Relaxed point defects in SiB3 (Imma)

Each is one defect in a periodic cell, named by the atoms that it adds and removes. Nearby atoms may have rearranged, and its site needn't be the most stable one. Unless it was free, the lattice is the bulk crystal's, which may come from another functional.

One interstitial Mn atom (B96MnSi32, charge +3, atomic moments summing to 3.6 μB), loosely relaxed in r2SCAN:
129
Lattice="8.3643 0 6.2055 -8.3643 0 6.2055 0 -12.5546 0" pbc="T T T"
Si 0.012 -10.607 0.013
Si 0.002 -8.225 0.013
B 0.003 -11.618 1.711
B 0.005 -7.217 1.711
B 0.01 -5.411 1.683
B 0.007 -0.869 1.683
B -1.455 -12.535 2.143
B 1.467 -12.529 2.139
B -1.454 -6.298 2.142
B 1.468 -6.306 2.143
Si 1.9 -3.141 2.695
Si -1.934 -3.14 2.783
B -0.924 -11.141 3.117
B 0.931 -11.136 3.116
B -0.924 -7.695 3.115
B 0.929 -7.697 3.119
B -0.925 -4.871 3.087
B 0.929 -4.873 3.091
Si -4.178 -4.335 3.127
Si -4.187 -1.944 3.127
B -0.927 -1.41 3.088
B 0.929 -1.406 3.088
Si -1.931 -9.417 3.477
Si 1.93 -9.418 3.5
B -1.462 -6.264 4.062
B 1.461 -6.261 4.063
B -1.461 -0.015 4.064
B 1.462 -0.021 4.061
B 0.003 -11.68 4.522
B -0.001 -7.154 4.523
B -0.002 -5.351 4.491
B 0 -0.929 4.49
B -4.18 -11.693 4.781
B 4.184 -11.669 4.776
B 4.18 -7.165 4.776
B -4.185 -7.141 4.781
B 4.182 -5.377 4.833
B -4.184 -5.345 4.815
B -4.181 -0.934 4.815
B 4.182 -0.902 4.833
B -5.65 -6.26 5.235
B -2.718 -6.263 5.232
B 2.708 -6.274 5.24
B 5.653 -6.277 5.239
Mn 4.182 -3.139 5.189
B -5.647 -0.016 5.232
B -2.715 -0.019 5.235
B 2.711 -0.002 5.239
B 5.655 -0.005 5.24
Si -6.113 -9.417 5.794
Si -2.252 -9.417 5.794
Si 2.244 -9.416 5.8
Si 6.119 -9.418 5.801
B -5.112 -11.133 6.174
B -3.251 -11.134 6.176
B 3.25 -11.135 6.184
B 5.115 -11.135 6.186
Si -0.002 -10.609 6.219
Si -0.012 -8.227 6.219
B -5.114 -7.7 6.176
B -3.253 -7.701 6.174
B 3.249 -7.699 6.186
B 5.113 -7.699 6.184
B -5.115 -4.873 6.219
B -3.249 -4.872 6.216
B 3.228 -4.88 6.243
B 5.133 -4.881 6.242
Si -8.305 -4.351 6.185
Si -0.051 -4.35 6.184
Si -8.314 -1.929 6.184
Si -0.06 -1.929 6.184
B -5.116 -1.407 6.216
B -3.25 -1.406 6.219
B 3.23 -1.398 6.242
B 5.135 -1.398 6.243
Si -6.099 -3.139 6.601
Si -2.266 -3.14 6.601
Si 2.128 -3.139 6.666
Si 6.236 -3.14 6.665
B -5.652 -12.518 7.161
B -2.715 -12.521 7.163
B 2.709 -12.52 7.185
B 5.655 -12.523 7.184
B -5.65 -6.313 7.163
B -2.713 -6.316 7.161
B 2.709 -6.311 7.184
B 5.655 -6.314 7.185
B -4.183 -11.597 7.581
B 4.184 -11.63 7.586
B -4.182 -7.237 7.581
B 4.18 -7.203 7.586
B -4.181 -5.461 7.594
B 4.183 -5.415 7.644
B 4.181 -0.864 7.644
B -4.183 -0.818 7.594
B -0.005 -11.617 7.916
B -0.003 -7.216 7.916
B -0.007 -5.41 7.888
B -0.01 -0.868 7.889
B -1.469 -12.528 8.349
B 1.453 -12.535 8.347
B -1.468 -6.305 8.345
B 1.454 -6.299 8.349
Si -1.901 -3.138 8.901
Si 1.933 -3.139 8.987
Si -4.161 -4.335 9.235
Si -4.205 -1.944 9.235
B -0.93 -11.137 9.325
B 0.924 -11.139 9.32
Si -4.176 -10.6 9.282
Si 4.192 -10.609 9.291
Si -4.189 -8.234 9.282
Si 4.172 -8.225 9.291
B -0.932 -7.698 9.322
B 0.923 -7.693 9.322
B -0.93 -4.874 9.293
B 0.926 -4.869 9.294
B -0.93 -1.407 9.296
B 0.924 -1.408 9.292
Si -1.93 -9.416 9.705
Si 1.93 -9.417 9.682
B -1.463 -6.259 10.266
B 1.46 -6.265 10.269
B -1.462 -0.018 10.268
B 1.462 -0.015 10.267
B 0 -11.68 10.728
B -0.004 -7.154 10.727
B -0.001 -5.35 10.696
B 0.001 -0.928 10.696

One interstitial Mn atom (B96MnSi32, charge +1, atomic moments summing to 3.6 μB), loosely relaxed in r2SCAN:
129
Lattice="8.3643 0 6.2055 -8.3643 0 6.2055 0 -12.5546 0" pbc="T T T"
Si 0.013 -10.607 0.015
Si 0.002 -8.226 0.015
B 0.003 -11.614 1.712
B 0.005 -7.22 1.712
B 0.012 -5.417 1.686
B 0.008 -0.862 1.686
B -1.458 -12.529 2.143
B 1.467 -12.526 2.139
B -1.456 -6.302 2.141
B 1.468 -6.309 2.141
Si 1.915 -3.141 2.688
Si -1.926 -3.139 2.757
B -0.927 -11.135 3.116
B 0.931 -11.134 3.116
B -0.928 -7.698 3.115
B 0.93 -7.7 3.119
B -0.923 -4.874 3.088
B 0.933 -4.873 3.089
Si -4.177 -4.336 3.114
Si -4.19 -1.943 3.114
B -0.924 -1.405 3.09
B 0.931 -1.406 3.087
Si -1.933 -9.416 3.495
Si 1.936 -9.418 3.5
B -1.462 -6.266 4.064
B 1.462 -6.269 4.063
B -1.46 -0.012 4.066
B 1.463 -0.013 4.061
B 0.003 -11.677 4.521
B 0 -7.158 4.521
B 0 -5.355 4.492
B 0.001 -0.925 4.491
B -4.181 -11.684 4.78
B 4.183 -11.675 4.78
B 4.18 -7.159 4.78
B -4.185 -7.149 4.78
B 4.181 -5.366 4.814
B -4.183 -5.347 4.81
B -4.182 -0.932 4.81
B 4.182 -0.913 4.814
B 2.71 -12.552 5.237
B 5.655 -12.553 5.24
B -5.647 -6.26 5.236
B -2.719 -6.262 5.234
B 2.709 -6.281 5.24
B 5.653 -6.282 5.237
B -5.646 -0.018 5.234
B -2.718 -0.019 5.236
Mn 4.182 -3.139 5.338
Si -6.113 -9.416 5.789
Si -2.251 -9.418 5.794
Si 2.248 -9.416 5.808
Si 6.115 -9.418 5.808
B -5.111 -11.138 6.18
B -3.252 -11.138 6.182
B 3.251 -11.137 6.188
B 5.114 -11.137 6.19
Si -0.002 -10.607 6.22
Si -0.013 -8.227 6.22
B -5.113 -7.696 6.182
B -3.254 -7.696 6.18
B 3.25 -7.697 6.19
B 5.113 -7.697 6.188
B -5.111 -4.865 6.215
B -3.252 -4.866 6.213
B 3.203 -4.884 6.225
B 5.161 -4.884 6.223
Si -8.344 -4.36 6.19
Si -0.007 -4.361 6.19
Si -0.02 -1.92 6.19
B -5.113 -1.413 6.213
B -3.254 -1.414 6.215
B 3.202 -1.395 6.223
B 5.16 -1.395 6.225
Si -6.122 -3.139 6.579
Si -2.243 -3.141 6.58
Si 6.292 -3.14 6.64
Si 2.074 -3.139 6.651
B -5.649 -12.527 7.161
B -2.717 -12.529 7.163
B 2.711 -12.524 7.176
B 5.651 -12.526 7.177
B -5.647 -6.305 7.163
B -2.716 -6.307 7.161
B 2.712 -6.308 7.177
B 5.653 -6.31 7.176
B -4.183 -11.611 7.586
B 4.181 -11.623 7.595
B -4.182 -7.223 7.586
B 4.183 -7.211 7.595
B -4.181 -5.434 7.599
B 4.184 -5.407 7.623
B 4.18 -0.872 7.623
B -4.184 -0.845 7.599
B -0.005 -11.614 7.918
B -0.003 -7.22 7.918
B -0.009 -5.417 7.891
B -0.013 -0.862 7.891
B -1.469 -12.525 8.346
B 1.456 -12.531 8.347
B -1.467 -6.308 8.344
B 1.457 -6.304 8.348
Si -1.916 -3.139 8.892
Si 1.923 -3.141 8.953
B -0.931 -11.134 9.324
B 0.927 -11.136 9.32
Si -4.176 -10.603 9.284
Si 4.185 -10.608 9.289
Si -4.189 -8.231 9.284
Si 4.178 -8.225 9.289
B -0.932 -7.699 9.321
B 0.926 -7.698 9.322
B -0.932 -4.873 9.292
B 0.924 -4.874 9.296
Si -4.173 -4.342 9.268
Si -4.192 -1.937 9.268
B -0.934 -1.406 9.294
B 0.922 -1.405 9.294
Si -1.936 -9.416 9.705
Si 1.931 -9.418 9.706
B -1.464 -6.267 10.266
B 1.459 -6.268 10.271
B -1.463 -0.011 10.268
B 1.461 -0.013 10.269
B 0 -11.676 10.726
B -0.004 -7.157 10.726
B -0.002 -5.355 10.697
B -0.001 -0.925 10.697
Si 0.008 -1.919 12.395

One interstitial Mn atom (B96MnSi32, charge -1, atomic moments summing to 2.3 μB), relaxed in r2SCAN:
129
Lattice="8.3643 0 6.2055 -8.3643 0 6.2055 0 -12.5546 0" pbc="T T T"
Si -0.014 -8.225 0.015
B 0.004 -11.612 1.716
B 0.001 -7.222 1.714
B 0.008 -5.422 1.682
B 0.007 -0.857 1.684
B -1.46 -12.527 2.144
B 1.466 -12.527 2.144
B -1.462 -6.305 2.137
B 1.465 -6.309 2.142
Si -1.929 -3.138 2.706
Si 1.911 -3.143 2.692
B -0.929 -11.136 3.122
B 0.933 -11.139 3.123
B -0.938 -7.695 3.114
B 0.924 -7.702 3.121
B -0.926 -4.871 3.081
B 0.926 -4.874 3.082
Si -4.169 -4.337 3.109
B -0.926 -1.406 3.086
B 0.927 -1.412 3.082
Si -1.94 -9.416 3.497
Si 1.937 -9.417 3.505
B -1.467 -6.261 4.06
B 1.461 -6.268 4.062
B -1.462 -0.019 4.067
B 1.466 -0.016 4.064
B 0.002 -11.683 4.523
B -0.007 -7.155 4.519
B -0.004 -5.352 4.489
B 0.001 -0.931 4.491
B -4.18 -11.69 4.785
B 4.188 -11.672 4.781
B 4.175 -7.161 4.781
B -4.186 -7.144 4.784
B 4.174 -5.372 4.811
B -4.181 -5.338 4.818
B -4.184 -0.942 4.818
B 4.189 -0.907 4.811
B 5.656 -12.553 5.245
B -5.647 -6.253 5.245
B -2.719 -6.258 5.242
B 2.708 -6.281 5.244
B 5.648 -6.278 5.244
Mn 4.183 -3.14 5.239
B -5.646 -0.022 5.242
B -2.718 -0.026 5.245
B 2.716 -0.001 5.244
Si -6.114 -9.416 5.801
Si -2.251 -9.418 5.801
Si 2.245 -9.417 5.81
Si 6.118 -9.417 5.81
B -5.111 -11.138 6.183
B -3.25 -11.143 6.184
B 3.253 -11.135 6.185
B 5.122 -11.139 6.191
Si -8.338 -10.61 6.219
Si 0.013 -10.61 6.22
Si -0.026 -8.224 6.219
B -5.115 -7.691 6.184
B -3.254 -7.696 6.182
B 3.242 -7.695 6.191
B 5.11 -7.699 6.185
B -5.108 -4.858 6.228
B -3.247 -4.862 6.225
B 3.239 -4.875 6.219
B 5.123 -4.883 6.215
Si 0.04 -4.367 6.192
Si 0.002 -1.93 6.194
Si 8.324 -1.912 6.192
B -5.118 -1.417 6.226
B -3.257 -1.421 6.228
B 3.242 -1.396 6.215
B 5.124 -1.404 6.219
Si -6.133 -3.143 6.596
Si -2.233 -3.136 6.597
Si 2.13 -3.137 6.599
Si 6.234 -3.142 6.603
B -5.649 -12.527 7.165
B -2.719 -12.53 7.166
B 2.713 -12.53 7.166
B 5.652 -12.528 7.174
B -5.646 -6.304 7.166
B -2.716 -6.307 7.165
B 2.712 -6.306 7.174
B 5.65 -6.304 7.165
B -4.183 -11.614 7.59
B 4.183 -11.619 7.596
B -4.182 -7.22 7.59
B 4.18 -7.215 7.596
B -4.178 -5.425 7.619
B 4.181 -5.419 7.624
B -4.187 -0.854 7.619
B 4.182 -0.859 7.624
B -0.002 -11.612 7.919
B -0.004 -7.222 7.921
B -0.007 -5.422 7.889
B -0.009 -0.858 7.888
B -1.465 -12.525 8.348
B 1.461 -12.529 8.343
B -1.467 -6.307 8.349
B 1.459 -6.307 8.35
Si -1.912 -3.136 8.898
Si 1.929 -3.141 8.916
B -0.925 -11.132 9.326
B 0.937 -11.139 9.32
Si -4.162 -10.607 9.287
Si 4.196 -10.613 9.293
Si -4.203 -8.227 9.287
Si 4.167 -8.221 9.293
B -0.934 -7.696 9.328
B 0.928 -7.698 9.327
B -0.928 -4.867 9.287
B 0.926 -4.873 9.291
Si -4.19 -4.324 9.296
Si -4.176 -1.956 9.296
Si 4.169 -1.942 9.315
B -0.927 -1.406 9.288
B 0.926 -1.409 9.287
Si -1.937 -9.417 9.711
Si 1.939 -9.417 9.703
B -1.467 -6.263 10.269
B 1.461 -6.261 10.273
B -1.461 -0.012 10.268
B 1.467 -0.018 10.266
B 0.007 -11.679 10.725
B -0.002 -7.151 10.728
B -0.001 -5.348 10.697
B 0.003 -0.927 10.694
Si -0.004 -4.35 12.399

One interstitial Mn atom (B96MnSi32, charge +5), loosely relaxed in r2SCAN:
129
Lattice="8.3643 0 6.2055 -8.3643 0 6.2055 0 -12.5546 0" pbc="T T T"
Si 0.011 -10.605 0.009
Si 0.005 -8.228 0.007
B -0.007 -11.621 1.701
B -0.007 -7.214 1.7
B -0.009 -5.407 1.674
B -0.012 -0.874 1.674
B -1.466 -12.543 2.136
B 1.455 -12.533 2.136
B -1.464 -6.29 2.138
B 1.455 -6.304 2.137
Si -1.97 -3.141 2.777
Si 1.872 -3.141 2.756
B -0.939 -11.142 3.108
B 0.918 -11.141 3.109
B -0.94 -7.698 3.104
B 0.917 -7.696 3.109
B -0.946 -4.865 3.074
B 0.906 -4.869 3.083
Si -4.186 -4.338 3.133
Si -4.195 -1.943 3.133
B -0.95 -1.415 3.075
B 0.903 -1.41 3.081
Si -1.942 -9.416 3.472
Si 1.916 -9.419 3.484
B 1.449 -6.25 4.042
B 1.447 -0.033 4.047
B -1.479 -6.263 4.05
B -1.48 -0.018 4.053
B -0.011 -11.686 4.52
B -0.012 -7.152 4.519
B -0.027 -5.346 4.482
B -0.029 -0.936 4.482
B 4.175 -11.675 4.75
B 4.17 -7.161 4.75
B -4.192 -11.69 4.772
B -4.191 -7.146 4.771
B -4.191 -5.339 4.824
B 4.172 -5.335 4.834
B -4.192 -0.942 4.825
B 4.174 -0.947 4.834
Mn 4.172 -3.141 5.135
B -5.656 -6.262 5.234
B -2.726 -6.265 5.234
B 2.696 -6.255 5.244
B 5.647 -6.258 5.242
B -5.657 -0.017 5.234
B -2.727 -0.019 5.233
B 2.699 -0.024 5.242
B 5.649 -0.026 5.244
Si -6.123 -9.416 5.78
Si -2.26 -9.42 5.785
Si 2.24 -9.418 5.787
Si 6.106 -9.419 5.788
B 5.108 -11.15 6.172
B -5.121 -11.133 6.17
B -3.263 -11.132 6.171
B 3.243 -11.15 6.169
Si -0.023 -10.608 6.212
Si -0.03 -8.23 6.214
B -5.119 -7.704 6.171
B -3.261 -7.703 6.17
B 3.238 -7.686 6.172
B 5.103 -7.686 6.169
B -5.122 -4.883 6.231
B -3.26 -4.881 6.23
B 3.255 -4.86 6.231
B 5.091 -4.858 6.23
Si -8.293 -4.345 6.178
Si -0.073 -4.347 6.178
Si -8.309 -1.934 6.178
Si -0.089 -1.936 6.178
B -5.123 -1.4 6.23
B -3.261 -1.398 6.231
B 3.254 -1.423 6.23
B 5.09 -1.421 6.231
Si -6.078 -3.141 6.613
Si -2.305 -3.141 6.614
Si 2.16 -3.142 6.632
Si 6.187 -3.139 6.628
B -5.663 -12.516 7.161
B -2.724 -12.518 7.162
B 2.699 -12.522 7.167
B 5.647 -12.526 7.169
B -5.659 -6.318 7.162
B -2.72 -6.32 7.16
B 2.699 -6.31 7.169
B 5.647 -6.314 7.167
B -4.192 -11.591 7.577
B 4.176 -11.634 7.578
B -4.19 -7.244 7.577
B 4.17 -7.202 7.577
B -4.189 -5.472 7.609
B -4.193 -0.809 7.609
B 4.174 -5.417 7.656
B 4.171 -0.864 7.656
B -0.011 -11.621 7.905
B -0.012 -7.215 7.906
B -0.007 -5.408 7.879
B -0.009 -0.873 7.879
B -1.473 -12.53 8.342
B 1.446 -12.545 8.344
B -1.473 -6.303 8.341
B 1.448 -6.292 8.341
Si -1.891 -3.14 8.96
Si 1.952 -3.141 8.977
Si -4.161 -4.327 9.238
Si -4.222 -1.953 9.238
B -0.935 -11.138 9.314
B 0.923 -11.137 9.309
Si -4.185 -10.596 9.269
Si 4.181 -10.611 9.278
Si -4.197 -8.24 9.268
Si 4.167 -8.225 9.277
B -0.936 -7.695 9.314
B 0.921 -7.694 9.313
B -0.922 -4.872 9.286
B 0.931 -4.866 9.28
B -0.924 -1.411 9.288
B 0.928 -1.416 9.279
Si -1.935 -9.416 9.69
Si 1.926 -9.419 9.681
B -1.467 -0.03 10.247
B 1.462 -6.264 10.259
B -1.466 -6.249 10.252
B 1.461 -0.018 10.256
B -0.006 -11.683 10.724
B -0.007 -7.15 10.725
B 0.011 -5.346 10.687
B 0.009 -0.934 10.687

One interstitial Mn atom (B96MnSi32, atomic moments summing to 2.8 μB), loosely relaxed in r2SCAN:
129
Lattice="8.3643 0 6.2055 -8.3643 0 6.2055 0 -12.5546 0" pbc="T T T"
Si 0.011 -10.607 0.015
Si -0.002 -8.225 0.015
B 0 -11.613 1.713
B 0.002 -7.219 1.713
B 0.006 -5.418 1.682
B 0.002 -0.86 1.681
B -1.461 -12.526 2.142
B 1.463 -12.528 2.139
B -1.459 -6.304 2.141
B 1.465 -6.307 2.141
Si -1.929 -3.138 2.729
Si 1.904 -3.14 2.689
B -0.93 -11.136 3.119
B 0.93 -11.137 3.117
B -0.931 -7.696 3.117
B 0.928 -7.698 3.12
B -0.925 -4.872 3.084
B 0.927 -4.869 3.084
Si -4.176 -4.336 3.113
Si -4.188 -1.944 3.113
B -0.928 -1.406 3.086
B 0.924 -1.41 3.081
Si -1.934 -9.415 3.502
Si 1.933 -9.417 3.504
B -1.463 -6.262 4.065
B 1.463 -6.266 4.064
B -1.462 -0.015 4.066
B 1.463 -0.015 4.061
B 0.001 -11.681 4.521
B -0.002 -7.154 4.522
B -0.001 -5.349 4.491
B 0 -0.93 4.49
B -4.18 -11.687 4.783
B 4.182 -11.671 4.781
B 4.181 -7.163 4.781
B -4.185 -7.147 4.783
B 4.183 -5.368 4.816
B -4.183 -5.342 4.816
B -4.181 -0.937 4.816
B 4.181 -0.911 4.816
B 2.712 -12.551 5.242
B 5.652 -12.552 5.244
B -5.647 -6.257 5.241
B -2.72 -6.259 5.239
B 2.712 -6.281 5.244
B 5.652 -6.282 5.242
Mn 4.182 -3.139 5.229
B -5.645 -0.02 5.239
B -2.718 -0.022 5.24
Si -6.114 -9.417 5.8
Si -2.251 -9.417 5.798
Si 2.249 -9.416 5.804
Si 6.115 -9.418 5.806
B -5.11 -11.14 6.183
B -3.251 -11.14 6.185
B 3.249 -11.135 6.188
B 5.115 -11.136 6.189
Si 0.002 -10.609 6.22
Si -0.012 -8.227 6.22
B -5.114 -7.694 6.185
B -3.254 -7.694 6.183
B 3.248 -7.698 6.189
B 5.115 -7.699 6.188
B -5.11 -4.862 6.223
B -3.254 -4.864 6.221
B 3.231 -4.885 6.223
B 5.135 -4.885 6.223
Si 0.014 -4.352 6.19
Si -0.002 -1.929 6.189
B -5.111 -1.416 6.221
B -3.255 -1.417 6.223
B 3.229 -1.393 6.222
B 5.133 -1.393 6.223
Si -6.129 -3.138 6.583
Si -2.236 -3.141 6.583
Si 2.137 -3.139 6.62
Si 6.227 -3.14 6.621
B -5.648 -12.529 7.165
B -2.718 -12.531 7.167
B 2.713 -12.523 7.175
B 5.649 -12.524 7.176
B -5.647 -6.303 7.167
B -2.717 -6.305 7.165
B 2.715 -6.31 7.176
B 5.651 -6.311 7.175
B -4.182 -11.614 7.59
B 4.18 -11.617 7.597
B -4.182 -7.22 7.59
B 4.183 -7.217 7.597
B -4.181 -5.427 7.616
B 4.184 -5.42 7.629
B -4.184 -0.852 7.616
B 4.18 -0.859 7.629
B -0.002 -11.615 7.919
B -0.001 -7.221 7.919
B -0.003 -5.419 7.887
B -0.007 -0.861 7.887
B -1.466 -12.527 8.346
B 1.459 -12.53 8.347
B -1.464 -6.306 8.344
B 1.461 -6.307 8.347
Si -1.905 -3.14 8.895
Si 1.929 -3.141 8.934
B -0.929 -11.136 9.325
B 0.93 -11.138 9.323
Si -4.175 -10.605 9.286
Si 4.186 -10.609 9.292
Si -4.19 -8.229 9.286
Si 4.178 -8.225 9.292
B -0.93 -7.697 9.323
B 0.929 -7.698 9.324
B -0.925 -4.869 9.286
B 0.928 -4.874 9.291
Si -4.165 -4.318 9.284
Si -4.201 -1.962 9.284
B -0.928 -1.41 9.289
B 0.925 -1.407 9.29
Si -1.933 -9.417 9.707
Si 1.934 -9.419 9.706
B -1.463 -6.264 10.267
B 1.462 -6.264 10.272
B -1.463 -0.014 10.269
B 1.463 -0.017 10.271
B 0.001 -11.68 10.727
B -0.002 -7.153 10.726
B 0 -5.349 10.696
B 0 -0.93 10.696
Si 0.001 -4.35 12.395
Si -0.014 -1.928 12.396

One interstitial Mn atom (B96MnSi32, charge +2, atomic moments summing to 4.3 μB), loosely relaxed in r2SCAN:
129
Lattice="8.3643 0 6.2055 -8.3643 0 6.2055 0 -12.5546 0" pbc="T T T"
Si 0.014 -10.607 0.015
Si 0.004 -8.227 0.015
B 0.003 -11.617 1.71
B 0.006 -7.217 1.71
B 0.008 -5.411 1.684
B 0.004 -0.868 1.684
B -1.457 -12.53 2.141
B 1.466 -12.53 2.136
B -1.455 -6.302 2.139
B 1.468 -6.305 2.139
Si 1.911 -3.14 2.695
Si -1.933 -3.139 2.771
B -0.923 -11.137 3.116
B 0.931 -11.137 3.115
B -0.924 -7.698 3.113
B 0.93 -7.695 3.118
B -0.925 -4.873 3.086
B 0.931 -4.871 3.089
Si -4.177 -4.339 3.121
Si -4.188 -1.941 3.121
B -0.927 -1.408 3.089
B 0.929 -1.407 3.087
Si -1.929 -9.416 3.489
Si 1.932 -9.418 3.495
B -1.462 -6.265 4.061
B 1.462 -6.262 4.065
B -1.461 -0.012 4.063
B 1.463 -0.018 4.063
B 0.004 -11.679 4.522
B 0 -7.155 4.522
B -0.002 -5.351 4.49
B -0.001 -0.928 4.49
B -4.181 -11.682 4.778
B 4.183 -11.667 4.781
B -4.184 -7.152 4.779
B 4.18 -7.167 4.781
B -4.183 -5.35 4.81
B 4.182 -5.371 4.816
B -4.182 -0.929 4.81
B 4.182 -0.908 4.817
B -5.648 -6.264 5.233
B -2.719 -6.266 5.23
B 2.71 -6.277 5.243
B 5.653 -6.279 5.242
Mn 4.182 -3.14 5.227
B -5.646 -0.013 5.23
B -2.717 -0.015 5.233
B 2.711 0 5.242
B 5.654 -0.002 5.243
Si -6.116 -9.416 5.798
Si -2.249 -9.418 5.799
Si 2.242 -9.416 5.807
Si 6.122 -9.418 5.807
B -5.112 -11.135 6.177
B -3.253 -11.134 6.18
B 3.254 -11.132 6.187
B 5.111 -11.131 6.189
Si -0.005 -10.607 6.22
Si -0.015 -8.227 6.22
B -5.112 -7.7 6.18
B -3.253 -7.699 6.178
B 3.253 -7.703 6.189
B 5.11 -7.702 6.187
B -5.113 -4.874 6.212
B -3.25 -4.873 6.21
B 3.225 -4.894 6.244
B 5.141 -4.895 6.242
Si -8.308 -4.349 6.185
Si -0.047 -4.349 6.184
Si -8.318 -1.931 6.185
Si -0.057 -1.93 6.184
B -5.115 -1.406 6.209
B -3.252 -1.405 6.212
B 3.223 -1.385 6.242
B 5.139 -1.385 6.244
Si -6.1 -3.139 6.6
Si -2.265 -3.14 6.6
Si 2.124 -3.139 6.667
Si 6.239 -3.14 6.669
B -5.651 -12.522 7.159
B -2.716 -12.524 7.162
B 2.71 -12.516 7.179
B 5.652 -12.518 7.18
B -5.649 -6.309 7.162
B -2.714 -6.311 7.159
B 2.712 -6.316 7.18
B 5.654 -6.318 7.179
B -4.184 -11.606 7.584
B 4.181 -11.614 7.597
B -4.181 -7.228 7.584
B 4.183 -7.219 7.597
B -4.18 -5.443 7.593
B 4.184 -5.424 7.639
B 4.18 -0.855 7.639
B -4.185 -0.836 7.593
B -0.007 -11.617 7.915
B -0.004 -7.217 7.915
B -0.005 -5.411 7.889
B -0.009 -0.868 7.889
B -1.469 -12.529 8.344
B 1.454 -12.531 8.345
B -1.467 -6.304 8.342
B 1.456 -6.304 8.347
Si -1.912 -3.139 8.901
Si 1.933 -3.14 8.98
Si -4.171 -4.355 9.248
Si -4.195 -1.924 9.249
B -0.931 -11.138 9.323
B 0.923 -11.136 9.319
Si -4.177 -10.602 9.282
Si 4.188 -10.604 9.292
Si -4.188 -8.232 9.282
Si 4.176 -8.23 9.292
B -0.931 -7.697 9.321
B 0.923 -7.696 9.321
B -0.93 -4.873 9.292
B 0.927 -4.872 9.294
B -0.932 -1.408 9.295
B 0.924 -1.406 9.292
Si -1.933 -9.416 9.701
Si 1.928 -9.418 9.695
B -1.464 -6.261 10.268
B 1.46 -6.267 10.269
B -1.463 -0.017 10.27
B 1.461 -0.014 10.266
B -0.001 -11.679 10.727
B -0.004 -7.155 10.727
B 0 -5.351 10.695
B 0.002 -0.928 10.695

One interstitial Mn atom (B96MnSi32, charge +4, atomic moments summing to 2.9 μB), loosely relaxed in r2SCAN:
129
Lattice="8.3643 0 6.2055 -8.3643 0 6.2055 0 -12.5546 0" pbc="T T T"
Si 0.013 -10.602 0.016
Si 0.004 -8.234 0.014
B 0.002 -11.622 1.715
B 0.005 -7.211 1.715
B 0.009 -5.416 1.685
B 0.005 -0.865 1.685
B -1.458 -12.535 2.144
B 1.469 -12.529 2.141
B -1.457 -6.299 2.143
B 1.471 -6.306 2.143
Si 1.898 -3.141 2.696
Si -1.937 -3.14 2.754
B -0.927 -11.14 3.117
B 0.932 -11.134 3.116
B -0.927 -7.698 3.114
B 0.933 -7.7 3.119
B -0.927 -4.87 3.085
B 0.93 -4.874 3.09
Si -4.177 -4.334 3.124
Si -4.188 -1.945 3.124
B -0.929 -1.41 3.087
B 0.928 -1.406 3.087
Si -1.934 -9.417 3.476
Si 1.934 -9.419 3.499
B -1.465 -6.264 4.061
B 1.465 -6.262 4.06
B -1.465 -0.015 4.063
B 1.464 -0.02 4.06
B 0.002 -11.685 4.523
B 0.001 -7.15 4.523
B -0.002 -5.355 4.484
B -0.002 -0.927 4.485
B -4.181 -11.693 4.78
B 4.183 -11.675 4.774
B 4.18 -7.159 4.774
B -4.184 -7.141 4.78
B 4.181 -5.371 4.835
B -4.182 -5.347 4.821
B -4.183 -0.932 4.82
B 4.182 -0.908 4.836
B -5.65 -6.262 5.235
B -2.716 -6.264 5.234
B 2.708 -6.269 5.24
B 5.654 -6.271 5.241
Mn 4.182 -3.139 5.189
B -5.649 -0.015 5.234
B -2.715 -0.017 5.235
B 2.71 -0.008 5.241
B 5.656 -0.01 5.24
Si -6.114 -9.416 5.795
Si -2.251 -9.418 5.795
Si 2.247 -9.417 5.804
Si 6.117 -9.417 5.804
B -5.113 -11.132 6.175
B -3.252 -11.133 6.177
B 3.249 -11.139 6.185
B 5.116 -11.138 6.187
Si -0.004 -10.6 6.22
Si -0.013 -8.232 6.221
B -5.113 -7.701 6.177
B -3.252 -7.702 6.175
B 3.248 -7.696 6.187
B 5.114 -7.695 6.185
B -5.115 -4.876 6.22
B -3.249 -4.875 6.219
B 3.223 -4.878 6.244
B 5.138 -4.878 6.243
Si -8.296 -4.351 6.188
Si -0.056 -4.35 6.187
Si -8.309 -1.929 6.187
Si -0.069 -1.928 6.188
B -5.116 -1.404 6.219
B -3.25 -1.404 6.22
B 3.226 -1.401 6.244
B 5.141 -1.401 6.244
Si -6.095 -3.14 6.604
Si -2.27 -3.14 6.605
Si 2.128 -3.14 6.666
Si 6.235 -3.139 6.666
B -5.652 -12.517 7.163
B -2.715 -12.52 7.162
B 2.708 -12.525 7.184
B 5.656 -12.528 7.181
B -5.65 -6.314 7.162
B -2.713 -6.317 7.162
B 2.708 -6.306 7.181
B 5.656 -6.309 7.184
B -4.183 -11.599 7.58
B 4.184 -11.637 7.584
B -4.182 -7.235 7.58
B 4.179 -7.196 7.584
B -4.182 -5.463 7.596
B 4.182 -5.412 7.641
B 4.182 -0.867 7.642
B -4.183 -0.817 7.596
B -0.006 -11.623 7.921
B -0.003 -7.212 7.92
B -0.006 -5.415 7.89
B -0.01 -0.864 7.89
B -1.472 -12.527 8.349
B 1.457 -12.535 8.349
B -1.47 -6.305 8.347
B 1.457 -6.298 8.35
Si -1.899 -3.138 8.902
Si 1.936 -3.139 8.96
Si -4.163 -4.335 9.24
Si -4.202 -1.944 9.24
B -0.933 -11.134 9.324
B 0.926 -11.136 9.32
Si -4.177 -10.597 9.282
Si 4.192 -10.606 9.288
Si -4.188 -8.237 9.281
Si 4.172 -8.228 9.288
B -0.933 -7.7 9.322
B 0.926 -7.694 9.322
B -0.929 -4.873 9.293
B 0.928 -4.869 9.293
B -0.931 -1.406 9.295
B 0.926 -1.409 9.291
Si -1.935 -9.415 9.704
Si 1.934 -9.417 9.681
B -1.465 -6.259 10.266
B 1.464 -6.264 10.268
B -1.466 -0.017 10.266
B 1.464 -0.015 10.267
B -0.002 -11.684 10.728
B -0.002 -7.148 10.729
B 0.002 -5.352 10.691
B 0.001 -0.924 10.69
